Relaxed point defects in AgInSi2O6 (C2/c)

Each is one defect in a periodic cell, named by the atoms that it adds and removes. Nearby atoms may have rearranged, and its site needn't be the most stable one. Unless it was free, the lattice is the bulk crystal's, which may come from another functional.

Ag in place of one O atom (Ag9In8O47Si16, charge +2, atomic moments summing to 0.7 μB), loosely relaxed in r2SCAN:
80
Lattice="-9.9896 0 -0.0101 -1.5693 9.2808 5.1516 1.5693 9.2808 -5.1516" pbc="T T T"
O -7.591 10.072 -4.178
Ag -4.324 7.736 -3.955
In -8.753 8.181 -3.847
Si -1.767 10.017 -3.789
O -0.333 6.86 -3.516
O -5.551 11.779 -3.531
O -0.212 9.864 -3.294
Si -6.612 10.708 -3.046
O -0.655 13.793 -2.601
O -2.715 9.491 -2.546
O -5.87 9.442 -2.299
O -3.195 3.975 -1.852
O -8.241 8.519 -1.752
O -7.63 11.455 -1.837
O -3.109 13.235 -1.84
O -3.114 7.056 -1.715
Si -1.636 3.866 -1.378
In -4.578 5.625 -1.364
Si -1.553 13.161 -1.354
O -8.071 2.452 -1.335
In -9.59 10.188 -1.308
Ag -4.234 11.142 -1.342
Si -7.336 13.052 -1.337
In -4.456 14.912 -1.251
Ag 0.322 15.751 -1.302
Si -7.501 3.946 -1.241
Ag 0.246 6.507 -1.211
Si -6.68 8.47 -1.232
Si -2.583 8.476 -1.249
O -6.114 7.007 -1.05
O -1.185 2.391 -0.956
O -0.971 11.71 -0.998
O -6.158 16.162 -1.019
O -5.948 4.006 -0.755
O -1 8.55 -0.78
O -5.815 13.171 -0.824
O -8.369 4.9 -0.153
O -8.35 13.57 -0.163
Ag -6.548 0.766 -0.15
O -1.474 4.849 -0.042
O -3.418 9.084 0.044
O -1.448 14.079 0.012
O -3.456 18.368 0.009
O -6.533 9.312 0.152
O -3.967 5.311 0.706
O -9.014 9.974 0.737
O -3.956 14.565 0.762
O -8.839 16.02 0.847
O -3.771 2.241 0.992
O -3.827 11.518 0.968
Si -2.42 5.438 1.179
Si -8.275 14.559 1.206
Si -2.402 14.678 1.23
In -5.313 3.643 1.269
Ag -5.205 7.414 1.259
In -0.549 8.402 1.275
Si -7.449 10.051 1.272
In -5.352 12.912 1.253
Ag -0.884 2.796 1.36
Si -8.176 5.411 1.388
Si -3.334 10.064 1.385
Ag -0.441 12.055 1.365
O -1.912 6.898 1.58
O -8.657 6.997 1.594
O -6.918 11.509 1.626
O -6.725 14.559 1.719
O -6.631 5.323 1.836
O -1.773 10.034 1.895
O -9.153 4.585 2.412
O -9.19 13.902 2.413
O -7.319 9.054 2.579
O -4.239 9.437 2.603
O -2.244 13.717 2.571
Si -8.342 7.876 3.051
O -9.812 8.561 3.295
O -4.504 7.016 3.553
Ag -5.939 11.153 3.815
Si -4.065 8.498 3.959
In -11.161 10.316 3.985
O -2.501 8.642 4.444

Ag in place of one O atom (Ag9In8O47Si16, charge -2, atomic moments summing to 0.7 μB), loosely relaxed in r2SCAN:
80
Lattice="-9.9896 0 -0.0101 -1.5693 9.2808 5.1516 1.5693 9.2808 -5.1516" pbc="T T T"
O -7.618 10.012 -4.367
Ag -4.341 7.815 -3.868
In -8.729 8.216 -3.883
Si -1.626 9.969 -3.829
O -0.24 6.783 -3.654
Si -6.328 10.584 -3.484
O -0.116 9.77 -3.26
O -2.627 9.324 -2.676
O -6.873 11.809 -2.602
O -5.818 9.347 -2.455
O -0.733 13.73 -2.522
O -3.167 3.955 -1.843
O -8.224 8.595 -1.765
O -3.228 13.292 -1.82
O -3.047 6.998 -1.632
Si -7.499 3.927 -1.353
Ag -9.574 6.473 -1.355
Ag -4.373 11.172 -1.427
Si -7.491 13.016 -1.382
Si -1.689 13.041 -1.358
Si -1.619 3.828 -1.342
In -4.561 5.632 -1.267
Si -6.664 8.547 -1.297
Si -2.515 8.45 -1.271
In -4.602 14.889 -1.286
Ag -9.45 15.755 -1.329
In 0.33 10.214 -1.23
O -1.376 11.494 -1.118
O -1.112 2.341 -1.044
O -6.06 7.112 -0.968
O -6.082 16.317 -0.986
O -5.963 4.068 -0.864
O -8.609 11.936 -0.937
O -0.971 8.517 -0.746
O -5.961 13.196 -0.744
O -8.24 14.166 -0.192
O -8.446 4.475 -0.115
O -3.427 9.15 -0.089
O -6.494 9.545 -0.015
O -3.268 18.313 -0.034
Ag -6.204 1.139 0.092
O -1.519 4.715 0.056
O -1.472 13.861 0.065
O -3.952 14.525 0.742
O -4.013 5.248 0.768
O -9.005 9.859 0.79
O -8.855 6.826 0.867
O -3.475 2.224 0.997
O -3.857 11.471 1.019
Ag -10.018 12.13 1.089
In -5.383 3.445 1.247
Si -7.436 10.035 1.221
Si -2.402 14.608 1.209
O -8.569 16.366 1.199
Si -8.344 5.364 1.288
Si -2.464 5.364 1.258
Ag -5.46 7.357 1.324
In -10.356 8.21 1.313
Si -3.267 10.017 1.315
In -5.396 12.901 1.266
Si -8.168 14.818 1.284
Ag -0.702 2.738 1.396
O -1.959 6.847 1.583
O -6.952 11.492 1.687
O -6.803 5.26 1.808
O -1.709 9.929 1.791
O -6.641 14.624 1.828
O -7.206 8.877 2.361
O -9.181 14.121 2.415
O -9.327 4.805 2.485
O -4.151 9.291 2.514
O -2.257 13.79 2.641
O -9.682 8.611 3.318
O -9.602 11.742 3.417
O -4.518 6.916 3.554
Ag -5.688 11.066 3.733
Si -8.058 8.557 3.763
In -11.053 10.279 3.828
Si -3.969 8.373 3.887
O -2.397 8.488 4.324

Ag in place of one In atom (Ag9In7O48Si16, charge -2), loosely relaxed in r2SCAN:
80
Lattice="-9.9896 0 -0.0101 -1.5693 9.2808 5.1516 1.5693 9.2808 -5.1516" pbc="T T T"
O -4.893 9.42 -5.049
O -7.443 9.949 -4.394
Ag -3.82 7.422 -3.871
In 1.174 8.278 -3.865
Si -5.893 10.047 -3.9
Si -1.745 10.046 -3.842
O -0.363 6.882 -3.577
O -5.395 11.524 -3.528
O -0.195 9.949 -3.348
O -2.745 9.418 -2.693
O -0.743 4.536 -2.503
O -5.765 9.154 -2.512
O -0.766 13.746 -2.543
O -3.217 3.974 -1.823
O -8.23 8.602 -1.826
O -3.238 13.231 -1.806
O -8.088 11.709 -1.657
O -3.105 7.053 -1.632
Ag -9.457 15.861 -1.477
Si -7.528 3.832 -1.259
Si -1.667 3.885 -1.301
In -4.611 5.629 -1.298
Si -6.689 8.49 -1.312
Si -2.544 8.523 -1.292
Ag -4.636 11.113 -1.29
Si -1.681 13.112 -1.331
Si -7.541 13.166 -1.29
In -4.595 14.911 -1.294
In 0.363 10.241 -1.231
Ag 0.25 6.58 -1.113
O -6.138 7.025 -0.997
O -0.987 8.621 -0.959
O -1.206 11.626 -1.03
O -6.103 16.334 -0.958
O -1.121 2.427 -0.934
O -5.971 3.951 -0.784
O -5.992 13.256 -0.768
O -3.448 9.192 -0.085
O -8.465 13.819 -0.088
O -8.443 4.47 -0.049
O -1.574 4.819 0.063
O -6.545 9.396 0.063
O -1.53 14.004 0.06
O -4.095 5.195 0.72
O -8.984 10.154 0.743
O -4.003 14.583 0.76
O -3.814 2.241 0.937
O -8.444 6.918 0.914
O -3.907 11.53 0.924
O -8.844 16.165 0.988
Ag -0.393 2.789 1.285
In -5.388 3.566 1.281
Si -8.208 5.415 1.298
Si -2.569 5.412 1.263
Ag -5.386 7.409 1.28
Ag -0.393 7.996 1.286
Si -7.472 10.089 1.257
Si -3.304 10.088 1.305
Ag -0.395 12.047 1.287
In -5.387 12.936 1.281
Si -8.334 14.692 1.311
Si -2.444 14.691 1.25
O -2.33 6.914 1.649
O -6.867 11.53 1.638
O -6.682 5.196 1.841
O -1.791 10.149 1.817
O -6.774 14.582 1.801
O -9.202 4.821 2.498
O -4.232 9.395 2.498
O -9.246 14.003 2.5
O -7.33 9.193 2.647
O -9.79 8.623 3.521
O -4.639 7.025 3.557
O -9.573 11.627 3.594
In -11.143 10.241 3.79
Si -8.233 8.524 3.854
Si -4.087 8.49 3.873
Ag -6.14 11.112 3.852
O -2.546 8.601 4.388
O -5.012 9.153 5.073

Ag in place of one In atom (Ag9In7O48Si16, charge -1, atomic moments summing to 1 μB), relaxed in r2SCAN:
80
Lattice="-9.9896 0 -0.0101 -1.5693 9.2808 5.1516 1.5693 9.2808 -5.1516" pbc="T T T"
O -4.894 9.436 -5.038
O -7.438 9.966 -4.372
Ag -3.82 7.42 -3.871
In 1.176 8.275 -3.866
Si -5.884 10.071 -3.881
Si -1.754 10.07 -3.861
O -0.373 6.884 -3.578
O -5.384 11.551 -3.523
O -0.2 9.966 -3.371
O -2.743 9.434 -2.704
O -7.679 4.743 -2.639
O -5.755 9.168 -2.498
O -0.752 13.784 -2.538
O -3.226 3.958 -1.824
O -8.236 8.598 -1.826
O -3.235 13.251 -1.823
O -3.093 7.046 -1.646
O -8.073 11.661 -1.607
Ag -9.467 15.833 -1.395
Si -1.668 3.846 -1.334
Si -7.533 3.856 -1.25
In -4.608 5.639 -1.304
Si -6.69 8.491 -1.32
Si -2.541 8.521 -1.322
In 0.359 10.247 -1.271
Ag -4.598 11.126 -1.286
Si -7.539 13.127 -1.256
Si -1.676 13.134 -1.339
In -4.6 14.92 -1.29
Ag 0.257 6.553 -1.195
O -1.135 2.379 -0.985
O -6.161 7.018 -0.984
O -0.982 8.613 -0.977
O -1.184 11.653 -1.014
O -6.114 16.329 -0.945
O -5.973 3.971 -0.767
O -5.981 13.239 -0.766
O -8.456 4.508 -0.053
O -3.44 9.172 -0.095
O -8.462 13.79 -0.061
O -1.543 4.759 0.041
O -1.528 14.023 0.048
O -6.557 9.378 0.071
O -4.038 5.289 0.74
O -9.025 10.021 0.767
O -4.01 14.573 0.753
O -3.825 2.27 0.933
O -8.734 6.9 0.978
O -3.849 11.523 0.961
O -8.834 16.165 0.986
Si -2.483 5.408 1.237
Si -2.451 14.691 1.24
Ag -0.395 2.77 1.286
In -5.39 3.622 1.282
Si -8.296 5.411 1.325
Ag -5.389 7.427 1.281
Ag -0.394 8.236 1.288
Si -7.48 10.057 1.264
Si -3.296 10.055 1.297
Ag -0.395 12.052 1.287
In -5.387 12.91 1.281
Si -8.325 14.691 1.321
O -2.045 6.896 1.586
O -6.924 11.524 1.602
O -6.74 5.292 1.82
O -1.75 10.014 1.794
O -6.766 14.573 1.807
O -9.234 4.76 2.521
O -4.22 9.376 2.489
O -2.314 13.791 2.622
O -7.337 9.173 2.656
O -4.615 7.018 3.545
O -9.795 8.615 3.54
O -9.595 11.656 3.578
In -11.136 10.248 3.832
Ag -6.178 11.127 3.847
Si -8.236 8.523 3.884
Si -4.087 8.49 3.881
O -2.541 8.598 4.388
O -5.022 9.168 5.058

Si in place of one O atom (Ag8In8O47Si17, charge +2), loosely relaxed in r2SCAN:
80
Lattice="-9.9896 0 -0.0101 -1.5693 9.2808 5.1516 1.5693 9.2808 -5.1516" pbc="T T T"
O -5.052 9.402 -5
Ag -3.668 7.35 -3.91
In 0.967 8.063 -3.838
Si -1.774 10.039 -3.777
Si -5.451 10.052 -3.564
O -0.601 6.848 -3.44
O -4.742 11.445 -3.303
O -0.262 9.748 -3.197
Si -7.546 10.673 -3.04
O -2.721 9.444 -2.572
O -0.67 13.788 -2.613
O -5.314 8.948 -2.327
O -7.913 9.115 -2.167
O -3.331 4.065 -1.924
O -3.16 13.416 -1.898
O -3.098 7.019 -1.585
O -7.872 11.61 -1.641
Si -1.791 3.826 -1.49
In -4.704 5.69 -1.393
Si -1.631 13.277 -1.382
In -4.637 14.972 -1.371
Ag 0.357 15.802 -1.361
Si -7.508 3.813 -1.307
Ag 0.277 6.432 -1.274
Si -6.528 8.472 -1.328
Si -7.488 13.219 -1.342
Si -2.594 8.488 -1.213
In 0.173 10.297 -1.183
Ag -4.194 11.312 -1.151
O -6.438 6.902 -1.131
O -1.195 11.786 -0.95
O -6.198 16.333 -0.966
O -5.95 3.935 -0.823
O -5.96 13.29 -0.843
O -1.018 8.58 -0.733
O -8.488 13.787 -0.179
O -8.431 4.512 -0.142
O -1.53 4.617 -0.042
O -3.478 9.111 0.029
O -1.49 14.184 -0.001
O -3.509 18.417 -0.001
O -6.549 9.252 0.107
O -3.963 5.371 0.66
O -9.019 9.919 0.708
O -4.055 14.511 0.668
Ag -0.655 2.503 0.832
O -8.858 6.886 0.872
O -3.612 2.286 0.988
O -3.849 11.517 1.047
O -8.961 16.139 0.959
Si -2.397 5.39 1.143
In -5.204 3.734 1.193
Si -8.288 5.425 1.22
In -5.461 12.911 1.206
Si -2.53 14.648 1.189
Si -8.373 14.663 1.246
Ag -5.259 7.397 1.254
In -10.368 8.271 1.33
Si -7.471 10.02 1.256
Ag -0.548 12.078 1.344
Si -3.335 10.04 1.396
O -1.879 6.852 1.493
O -6.958 11.504 1.507
O -6.731 5.356 1.72
O -6.815 14.613 1.704
O -1.765 9.924 1.853
O -9.217 4.715 2.394
O -9.257 13.915 2.415
O -2.338 13.713 2.529
O -4.28 9.364 2.559
O -7.392 9.209 2.688
O -9.863 8.643 3.421
O -4.597 7.014 3.623
O -9.593 11.597 3.576
Ag -6.067 11.144 3.827
Si -8.293 8.533 3.893
Si -4.139 8.502 3.95
In -1.232 10.335 3.907
O -3.016 11.559 3.852
O -2.571 8.624 4.466

Si in place of one O atom (Ag8In8O47Si17, charge +4), loosely relaxed in r2SCAN:
80
Lattice="-9.9896 0 -0.0101 -1.5693 9.2808 5.1516 1.5693 9.2808 -5.1516" pbc="T T T"
Ag -4.956 8.275 -4.328
O -7.554 10.026 -4.235
In -8.798 8.126 -3.827
Si -1.817 9.946 -3.788
O -5.498 11.558 -3.797
O -0.361 6.84 -3.465
O -0.248 9.856 -3.311
Si -6.663 10.651 -3.035
O -2.772 9.352 -2.583
O -0.666 13.814 -2.602
O -5.828 9.432 -2.329
O -7.565 11.466 -1.885
O -3.191 3.873 -1.804
O -8.205 8.563 -1.786
O -3.104 13.252 -1.783
O -2.888 6.912 -1.524
Si -1.621 3.838 -1.354
In -4.484 5.652 -1.431
Ag -4.132 11.12 -1.387
In 0.391 10.2 -1.31
Si -7.318 13.072 -1.341
Si -1.531 13.193 -1.33
Ag 0.375 15.744 -1.279
Si -7.441 4.024 -1.216
Ag 0.141 6.499 -1.174
Si -2.55 8.421 -1.235
Si -6.656 8.453 -1.241
In -4.495 14.941 -1.182
O -7.834 2.375 -1.115
O -6.07 6.997 -1.101
O -0.957 11.73 -1.01
O -6.205 16.202 -1.002
O -1.094 2.39 -0.903
O -0.968 8.611 -0.785
O -5.797 13.152 -0.838
O -5.912 4.037 -0.693
Si -6.743 1.438 -0.152
O -8.366 4.895 -0.156
O -8.343 13.558 -0.169
O -1.437 4.818 -0.017
O -3.408 9.046 0.04
O -1.427 14.101 0.039
O -3.502 18.342 -0.014
O -6.503 9.334 0.115
O -3.912 5.385 0.69
O -8.983 10.005 0.722
O -3.958 14.533 0.794
O -3.824 11.492 0.917
O -8.799 16.008 0.913
O -3.924 2.154 0.996
Si -2.364 5.48 1.177
Ag -5.202 7.424 1.236
Si -8.251 14.519 1.214
In -5.162 3.816 1.333
In -0.521 8.436 1.252
Si -7.418 10.04 1.259
In -5.326 12.876 1.27
Si -2.409 14.657 1.259
Ag -0.978 2.777 1.414
Si -8.181 5.417 1.393
Si -3.348 10.044 1.363
Ag -0.511 12.037 1.368
O -1.823 6.912 1.62
O -8.655 6.998 1.582
O -6.88 11.476 1.706
O -6.715 14.498 1.733
O -6.648 5.289 1.87
O -1.774 10.045 1.876
O -9.152 4.565 2.392
O -9.184 13.785 2.398
O -7.287 9.023 2.546
O -4.226 9.462 2.622
O -2.235 13.67 2.58
Si -8.34 7.888 3.013
O -9.788 8.62 3.279
O -4.555 7.002 3.505
Si -4.107 8.471 3.945
Ag -6.14 11.085 3.897
In -1.266 10.207 3.96
O -2.541 8.566 4.46

Si in place of one O atom (Ag8In8O47Si17, charge +6), loosely relaxed in r2SCAN:
80
Lattice="-9.9896 0 -0.0101 -1.5693 9.2808 5.1516 1.5693 9.2808 -5.1516" pbc="T T T"
O -7.448 9.768 -4.507
Si -6.206 8.838 -4.073
O -6.859 7.267 -3.985
Ag -3.428 7.439 -4.041
In 0.938 8.438 -3.961
Si -1.797 10.096 -3.864
O -0.214 6.844 -3.513
O -0.237 10.11 -3.354
O -7.567 4.963 -2.701
O -2.668 9.43 -2.631
O -0.731 13.727 -2.639
O -5.746 9.202 -2.526
O -8.256 8.699 -1.875
Ag -4.327 10.97 -1.941
O -3.232 13.128 -1.845
O -3.155 3.945 -1.656
O -2.986 6.986 -1.721
Si -7.483 3.934 -1.373
Si -1.626 13.124 -1.41
In -4.462 14.936 -1.399
Si -1.544 3.894 -1.268
Ag -9.56 6.5 -1.266
Si -6.733 8.523 -1.349
Si -2.53 8.452 -1.289
In 0.337 10.249 -1.269
O -6.251 16.003 -1.29
In -4.59 5.781 -1.249
O -7.656 11.662 -1.168
Si -7.503 13.34 -1.217
Ag 0.117 15.848 -1.208
O -1.089 11.684 -0.974
O -1.038 2.432 -0.874
O -5.916 4.004 -0.861
O -6.2 7.114 -0.867
O -0.993 8.594 -0.778
O -5.939 13.085 -0.576
O -3.572 9.086 -0.168
Si -6.205 11.378 -0.181
O -8.413 4.52 -0.148
O -1.448 14.101 -0.08
O -8.364 14.177 -0.126
O -3.445 18.433 -0.062
O -1.404 4.905 0.02
O -6.571 9.646 -0.043
O -6.54 18.226 0.047
O -4.537 11.318 0.551
O -3.858 14.666 0.641
O -3.954 5.41 0.725
O -9.101 9.885 0.771
O -4.036 2.214 0.93
O -8.783 6.879 1.035
In -5.247 3.819 1.148
Si -2.388 5.464 1.212
In -0.457 8.205 1.248
Si -3.511 10.024 1.175
Ag -0.418 12.137 1.25
Si -2.3 14.686 1.196
Ag -10.363 2.756 1.339
Si -8.297 5.376 1.256
Ag -5.445 7.429 1.288
O -6.959 11.52 1.342
Si -8.144 14.907 1.349
Si -7.633 10.006 1.361
In -5.098 13.252 1.511
O -1.996 6.94 1.664
O -1.973 10.155 1.666
O -6.762 5.123 1.808
O -6.602 14.718 1.82
O -9.21 4.563 2.418
O -4.409 9.543 2.461
O -2.327 13.69 2.509
O -7.308 9.145 2.67
O -9.828 8.56 3.256
O -4.612 7.108 3.428
O -9.533 11.736 3.356
Si -8.281 8.242 3.685
In -1.134 10.349 3.721
Si -4.138 8.592 3.8
Ag -6.171 11.144 3.797
O -2.573 8.689 4.252

Si in place of one O atom (Ag8In8O47Si17, charge -2), loosely relaxed in r2SCAN:
80
Lattice="-9.9896 0 -0.0101 -1.5693 9.2808 5.1516 1.5693 9.2808 -5.1516" pbc="T T T"
O -7.425 9.541 -4.537
Ag -3.776 7.385 -3.914
In 1.11 8.181 -3.874
Si -5.911 9.774 -3.929
Si -1.669 10.093 -3.859
O -0.455 6.874 -3.499
O -0.126 9.922 -3.365
Si -5.87 11.817 -3.204
O -5.738 8.694 -2.659
O -2.622 9.403 -2.695
O -7.715 4.759 -2.645
O -0.759 4.475 -2.485
O -0.686 13.85 -2.47
O -3.238 3.945 -1.801
O -8.245 8.577 -1.831
O -3.149 13.397 -1.774
O -3.088 7.063 -1.584
O -8.211 11.792 -1.492
Si -6.694 8.36 -1.363
Si -1.691 3.806 -1.294
In -4.611 5.636 -1.272
Ag 0.356 6.49 -1.27
Si -2.54 8.538 -1.293
In 0.388 10.303 -1.325
Si -7.557 13.231 -1.267
Si -1.63 13.189 -1.286
In -4.598 14.909 -1.3
Ag -9.517 15.81 -1.326
Si -7.53 3.918 -1.229
Ag -4.641 11.154 -1.244
O -1.179 2.329 -0.96
O -1.186 11.681 -0.972
O -6.171 16.276 -1.019
O -5.944 3.989 -0.882
O -6.252 6.895 -0.896
O -0.985 8.632 -0.799
O -6.062 13.454 -0.643
O -8.42 4.743 -0.108
O -3.433 9.226 -0.087
O -6.461 0.042 -0.019
O -6.526 9.336 -0.025
O -8.514 13.814 -0.036
O -1.517 4.706 0.081
O -1.482 14.05 0.128
O -8.998 9.95 0.718
O -3.992 5.261 0.77
O -4.013 14.571 0.787
O -3.612 2.321 0.97
O -8.848 7.011 0.962
O -3.796 11.575 1.015
O -8.885 16.13 0.972
Ag -9.876 2.746 1.138
Si -7.431 10.012 1.175
In -5.318 3.551 1.303
Si -2.439 5.392 1.262
Ag -5.314 7.432 1.258
In -0.431 8.305 1.252
Si -3.298 10.093 1.316
Ag -10.271 12.06 1.262
In -5.408 12.914 1.293
Si -8.334 14.687 1.335
Si -2.47 14.657 1.292
Si -8.296 5.555 1.354
O -1.972 6.901 1.528
O -6.902 11.471 1.56
O -6.75 5.574 1.82
O -1.749 9.966 1.816
O -6.778 14.608 1.831
O -4.245 9.405 2.474
O -9.285 5.003 2.588
O -7.279 9.113 2.559
O -9.769 8.627 3.259
O -4.652 7.053 3.566
O -9.669 11.732 3.588
Si -8.218 8.456 3.742
Si -4.114 8.517 3.864
In -11.151 10.261 3.873
Ag -6.37 11.14 3.942
O -2.563 8.565 4.335
O -5.009 9.214 5.057

Si in place of one O atom (Ag8In8O47Si17, charge +3, atomic moments summing to 0.7 μB), loosely relaxed in r2SCAN:
80
Lattice="-9.9896 0 -0.0101 -1.5693 9.2808 5.1516 1.5693 9.2808 -5.1516" pbc="T T T"
Ag -5.134 8.345 -4.483
O -7.673 10.069 -4.166
In -8.803 8.129 -3.805
O -5.534 11.593 -3.755
Si -1.784 9.962 -3.738
O -0.364 6.824 -3.49
O -0.234 9.767 -3.249
Si -6.684 10.662 -3.034
O -2.781 9.367 -2.566
O -0.644 13.819 -2.594
O -5.866 9.467 -2.284
O -7.596 11.476 -1.862
O -3.179 3.869 -1.816
O -3.103 13.254 -1.826
O -8.217 8.519 -1.74
O -2.878 6.917 -1.522
Si -1.607 3.822 -1.368
In -4.481 5.669 -1.443
Ag -4.136 11.127 -1.391
Si -7.322 13.079 -1.352
Si -1.538 13.176 -1.355
In -9.572 10.205 -1.3
Ag 0.333 15.745 -1.275
Si -7.443 4.013 -1.232
Ag 0.128 6.498 -1.186
Si -2.556 8.431 -1.228
Si -6.661 8.463 -1.216
In -4.482 14.911 -1.22
O -7.8 2.364 -1.106
O -6.036 7.025 -1.085
O -6.219 16.118 -1.066
O -0.955 11.724 -0.999
O -1.065 2.375 -0.944
O -0.974 8.618 -0.78
O -5.799 13.141 -0.849
O -5.924 4.161 -0.731
O -8.389 4.88 -0.178
O -8.345 13.586 -0.186
Si -6.639 1.435 -0.115
O -1.431 4.797 -0.027
O -1.438 14.088 0.016
O -3.482 18.412 0.004
O -3.41 9.048 0.054
O -6.511 9.309 0.159
O -3.908 5.354 0.683
O -8.995 10.002 0.741
O -3.963 14.519 0.771
O -3.808 11.497 0.924
O -8.8 16.015 0.928
O -3.685 2.243 1.193
Si -2.363 5.454 1.167
In -0.532 8.419 1.245
Si -8.253 14.52 1.21
Si -2.416 14.646 1.235
In -5.159 3.737 1.258
Ag -5.188 7.4 1.255
Si -7.428 10.046 1.28
In -5.332 12.87 1.257
Ag -1.016 2.733 1.398
Si -8.167 5.404 1.368
Si -3.339 10.047 1.378
Ag -0.53 12.028 1.376
O -8.634 6.991 1.539
O -1.841 6.897 1.589
O -6.899 11.5 1.644
O -6.716 14.498 1.722
O -6.631 5.263 1.832
O -1.769 10.034 1.895
O -9.143 4.567 2.377
O -9.198 13.773 2.375
O -7.32 9.038 2.574
O -4.232 9.467 2.625
O -2.235 13.671 2.565
Si -8.344 7.861 2.996
O -9.822 8.544 3.251
O -4.572 7.036 3.545
Ag -6.086 11.158 3.929
Si -4.104 8.504 3.968
In -11.179 10.203 3.977
O -2.532 8.583 4.466

Si in place of one O atom (Ag8In8O47Si17, charge +1, atomic moments summing to 0.6 μB), loosely relaxed in r2SCAN:
80
Lattice="-9.9896 0 -0.0101 -1.5693 9.2808 5.1516 1.5693 9.2808 -5.1516" pbc="T T T"
O -4.993 9.406 -5.048
In 1.093 8.167 -3.999
Ag -3.733 7.356 -3.882
Si -1.782 10.012 -3.79
Si -5.503 10.051 -3.641
O -0.44 6.889 -3.473
O -4.745 11.412 -3.327
O -0.285 9.736 -3.211
Si -7.605 10.68 -3.164
O -2.728 9.419 -2.579
O -0.699 13.813 -2.622
O -5.353 8.957 -2.384
O -7.932 9.126 -2.143
O -3.302 4.065 -1.905
O -3.166 13.384 -1.878
O -7.835 11.559 -1.607
Si -1.75 3.859 -1.472
O -3.112 7.032 -1.548
In -4.71 5.681 -1.382
Si -6.549 8.495 -1.36
Si -1.629 13.266 -1.375
In -4.653 14.942 -1.357
Ag -9.557 15.757 -1.372
O -1.368 2.326 -1.27
Si -7.526 3.778 -1.275
Ag -9.561 6.519 -1.335
Si -7.473 13.15 -1.315
Si -2.584 8.499 -1.2
In 0.22 10.288 -1.215
Ag -4.242 11.257 -1.168
O -6.436 6.923 -1.137
O -1.151 11.788 -0.959
O -6.196 16.311 -0.953
O -5.962 3.924 -0.804
O -5.94 13.269 -0.812
O -1.012 8.597 -0.72
O -8.446 4.499 -0.122
O -8.472 13.705 -0.146
O -1.55 4.695 -0.041
O -3.457 9.153 0.037
O -1.487 14.189 -0.013
O -3.522 18.395 -0.022
O -6.53 9.264 0.087
O -3.995 5.371 0.667
O -9.005 9.924 0.706
O -4.021 14.59 0.692
O -8.892 6.86 0.898
O -3.626 2.266 0.981
Ag -0.828 2.691 1.028
O -3.78 11.567 1.026
O -8.916 16.066 0.962
Si -2.43 5.441 1.144
In -5.215 3.719 1.211
Si -8.313 5.402 1.246
Ag -5.326 7.414 1.201
Si -7.455 10.016 1.244
In -5.409 12.911 1.23
Si -2.48 14.712 1.198
In -10.385 8.297 1.345
Si -8.363 14.597 1.263
Si -3.312 10.078 1.416
Ag -0.607 12.035 1.39
O -1.928 6.899 1.508
O -6.913 11.487 1.523
O -6.753 5.325 1.734
O -6.803 14.556 1.731
O -1.764 9.935 1.918
O -9.215 4.707 2.449
O -9.255 13.866 2.438
O -4.342 9.455 2.538
O -2.324 13.781 2.545
O -7.376 9.173 2.658
O -9.84 8.596 3.401
O -4.724 7.047 3.476
O -9.621 11.567 3.631
Ag -6.079 11.149 3.835
Si -8.278 8.509 3.869
Si -4.21 8.498 3.873
In -1.248 10.275 4.081
O -2.638 8.507 4.299

Si in place of one O atom (Ag8In8O47Si17, charge +5, atomic moments summing to 0.7 μB), loosely relaxed in r2SCAN:
80
Lattice="-9.9896 0 -0.0101 -1.5693 9.2808 5.1516 1.5693 9.2808 -5.1516" pbc="T T T"
O -7.45 9.74 -4.48
Si -6.221 8.773 -4.085
Ag -3.435 7.43 -4.031
In 0.921 8.412 -3.932
Si -1.788 10.109 -3.857
O -0.279 6.85 -3.488
O -0.227 10.118 -3.351
O -7.582 4.944 -2.69
O -2.664 9.431 -2.632
O -0.689 13.773 -2.607
O -5.743 8.984 -2.538
Ag -4.331 10.937 -2.021
O -8.272 8.65 -1.874
O -3.189 13.224 -1.842
O -3.176 3.951 -1.663
O -3.001 7.003 -1.693
Si -1.607 13.168 -1.388
In -4.485 14.929 -1.365
Si -7.496 3.94 -1.344
Si -1.572 3.884 -1.264
Si -6.752 8.422 -1.342
Si -2.529 8.469 -1.272
In 0.37 10.284 -1.276
O -6.242 16.054 -1.333
In -4.586 5.756 -1.243
Ag -9.612 6.495 -1.244
O -7.709 11.677 -1.231
Si -7.522 13.338 -1.224
Ag 0.151 15.864 -1.24
O -1.078 11.714 -0.982
O -1.069 2.421 -0.862
O -5.927 3.976 -0.836
O -6.253 7.004 -0.834
O -0.983 8.624 -0.79
O -5.961 13.156 -0.611
Si -6.096 11.346 -0.409
O -8.42 4.55 -0.129
O -3.538 9.097 -0.131
O -6.567 9.559 -0.075
O -8.404 14.151 -0.127
O -3.442 18.449 -0.055
O -1.42 4.892 0.025
O -1.446 14.116 -0.035
O -6.55 18.221 0.045
O -4.393 11.37 0.623
O -3.956 5.383 0.738
O -3.897 14.637 0.687
O -9.068 9.927 0.757
O -4.025 2.23 0.943
O -8.802 6.917 1.032
O -8.489 16.496 1.095
In -5.287 3.807 1.201
Si -2.392 5.473 1.218
In -0.465 8.267 1.245
Si -3.471 10.064 1.198
O -6.852 11.512 1.187
Si -2.339 14.678 1.223
Ag -10.328 2.775 1.332
Si -8.3 5.421 1.271
Ag -5.398 7.435 1.292
Si -7.563 10.024 1.277
Ag -0.417 12.129 1.26
Si -8.17 14.874 1.341
In -5.172 13.174 1.496
O -1.996 6.961 1.627
O -1.923 10.13 1.704
O -6.762 5.181 1.806
O -6.628 14.709 1.823
O -9.222 4.612 2.422
O -4.37 9.534 2.477
O -2.324 13.685 2.539
O -7.303 9.222 2.653
O -9.82 8.595 3.247
O -9.562 11.746 3.397
O -4.623 7.106 3.466
Si -8.265 8.292 3.657
Si -4.134 8.589 3.815
In -11.128 10.347 3.75
Ag -6.202 11.153 3.799
O -2.57 8.674 4.281
